Relaxed structures: Fm-3m HfN(100) on P42/mnm TiO2(100)

4 cells of HfN(100) on 3 of TiO2(100), with [001] along [010]; the film is strained by +1.6% and −1.7% in the plane and +0.3% along its normal. The learned potential PET-MAD placed the film on the substrate, for up to three pairs of terminations. DFT then relaxed up to 6 Å on each side of the interface, with the rest of the substrate held and the rest of the film rigid, and the same atoms of each slab alone.

The interface (24 Hf, 24 N, 48 O and 24 Ti atoms), relaxed in r2SCAN+rVV10:
120
Lattice="0 4.5875 0 -8.8722 0 0 0 0 44.8" pbc="T T F"
O -5.917 1.715 6.584
O -2.959 1.715 6.584
O -0.002 1.715 6.584
Ti -7.397 2.211 7.559
Ti -4.44 2.211 7.559
Ti -1.482 2.211 7.559
O -8.87 3.413 8.341
O -5.912 3.413 8.341
O -2.955 3.413 8.341
O -7.392 1.005 8.927
O -4.435 1.005 8.927
O -1.478 1.005 8.927
Ti -5.925 4.555 9.801
Ti -2.967 4.555 9.801
Ti -0.01 4.555 9.801
O -7.394 3.74 10.695
O -4.437 3.74 10.695
O -1.479 3.74 10.695
O -5.914 1.45 11.209
O -2.957 1.45 11.209
O 0.001 1.45 11.209
Ti -7.394 2.294 12.114
Ti -4.436 2.294 12.114
Ti -1.479 2.294 12.114
O -5.915 3.192 13.012
O -2.957 3.192 13.012
O 0 3.192 13.012
O -7.394 0.898 13.51
O -4.436 0.898 13.51
O -1.479 0.898 13.51
Ti -5.915 0 14.408
Ti -2.957 0 14.408
Ti 0 0 14.408
O -7.394 3.689 15.306
O -4.436 3.689 15.306
O -1.479 3.689 15.306
O -5.915 1.396 15.804
O -2.957 1.396 15.804
O 0 1.396 15.804
Ti -7.394 2.294 16.701
Ti -4.436 2.294 16.701
Ti -1.479 2.294 16.701
O -5.915 3.192 17.599
O -2.957 3.192 17.599
O 0 3.192 17.599
O -7.394 0.898 18.097
O -4.436 0.898 18.097
O -1.479 0.898 18.097
Ti -5.915 0 18.995
Ti -2.957 0 18.995
Ti 0 0 18.995
O -4.436 3.706 19.929
O -7.397 3.697 19.957
O -1.475 3.697 19.957
O -5.961 1.403 20.406
O -2.913 1.402 20.406
O -0.001 1.375 20.459
Ti -4.437 2.291 21.232
Ti -7.392 2.302 21.26
Ti -1.481 2.302 21.26
O -5.892 3.185 22.315
O -2.982 3.186 22.314
O -0.001 3.212 22.301
O -4.437 0.844 22.488
O -7.454 1.006 22.884
O -1.421 1.006 22.883
Ti -5.949 0.056 23.425
Ti -2.926 0.056 23.424
Ti -0.001 4.414 23.603
O -7.196 3.813 24.72
O -1.681 3.813 24.721
O -4.438 0.359 24.777
Hf -4.439 1.046 26.707
Hf -6.697 3.363 26.668
Hf -2.181 3.364 26.668
N -6.661 1.101 26.876
N -2.217 1.101 26.876
N -4.439 3.277 26.898
Hf -0.003 1.077 26.953
N -0.003 3.352 26.97
N -4.439 1.037 28.982
N -0.003 1.066 29.014
N -6.658 3.371 28.971
N -2.22 3.371 28.971
Hf -6.626 1.077 29.147
Hf -2.253 1.077 29.147
Hf -4.439 3.334 29.122
Hf -0.003 3.358 29.175
Hf -4.439 1.062 31.308
Hf -0.003 1.066 31.312
Hf -6.656 3.357 31.322
Hf -2.223 3.357 31.322
N -6.653 1.055 31.427
N -2.225 1.055 31.427
N -4.439 3.369 31.415
N -0.003 3.363 31.445
Hf -6.657 1.062 33.614
N -4.439 1.062 33.614
Hf -2.221 1.062 33.614
N -0.003 1.062 33.614
N -6.657 3.356 33.614
Hf -4.439 3.356 33.614
N -2.221 3.356 33.614
Hf -0.003 3.356 33.614
N -6.656 1.062 35.886
Hf -4.439 1.062 35.866
N -2.22 1.062 35.886
Hf -0.003 1.062 35.866
Hf -6.657 3.356 35.866
N -4.438 3.356 35.886
Hf -2.221 3.356 35.866
N -0.002 3.356 35.886
Hf -6.654 1.062 38.026
Hf -2.218 1.062 38.026
Hf -4.436 3.356 38.026
Hf 0 3.356 38.026
N -4.436 1.062 38.229
N 0 1.062 38.229
N -6.654 3.356 38.229
N -2.218 3.356 38.229

The strained slab of Fm-3m HfN(100) alone (24 Hf and 24 N atoms), relaxed in r2SCAN+rVV10:
48
Lattice="0 4.5875 0 -8.8722 0 0 0 0 25.6" pbc="T T F"
N -6.659 1.062 7.12
N -2.223 1.062 7.12
N -4.441 3.355 7.12
N -0.005 3.355 7.12
Hf -4.441 1.062 7.29
Hf -0.005 1.062 7.29
Hf -6.659 3.356 7.29
Hf -2.223 3.356 7.29
N -4.441 1.062 9.376
N -0.005 1.063 9.376
N -6.659 3.356 9.376
N -2.223 3.356 9.376
Hf -6.659 1.062 9.489
Hf -2.223 1.062 9.489
Hf -4.441 3.356 9.489
Hf -0.005 3.356 9.489
Hf -4.441 1.063 11.626
Hf -0.005 1.063 11.626
Hf -6.659 3.357 11.626
Hf -2.223 3.357 11.626
N -6.659 1.064 11.744
N -2.223 1.063 11.744
N -4.441 3.357 11.744
N -0.005 3.357 11.744
Hf -6.659 1.063 13.924
N -4.441 1.063 13.924
Hf -2.223 1.063 13.924
N -0.005 1.063 13.924
N -6.659 3.357 13.924
Hf -4.441 3.357 13.924
N -2.223 3.357 13.924
Hf -0.005 3.357 13.924
N -6.658 1.063 16.196
Hf -4.441 1.063 16.176
N -2.222 1.063 16.196
Hf -0.004 1.063 16.176
Hf -6.659 3.357 16.176
N -4.44 3.357 16.196
Hf -2.222 3.357 16.176
N -0.004 3.357 16.196
Hf -6.656 1.063 18.335
Hf -2.22 1.063 18.335
Hf -4.438 3.357 18.335
Hf -0.002 3.357 18.335
N -4.438 1.063 18.539
N -0.002 1.063 18.539
N -6.656 3.357 18.539
N -2.22 3.357 18.539
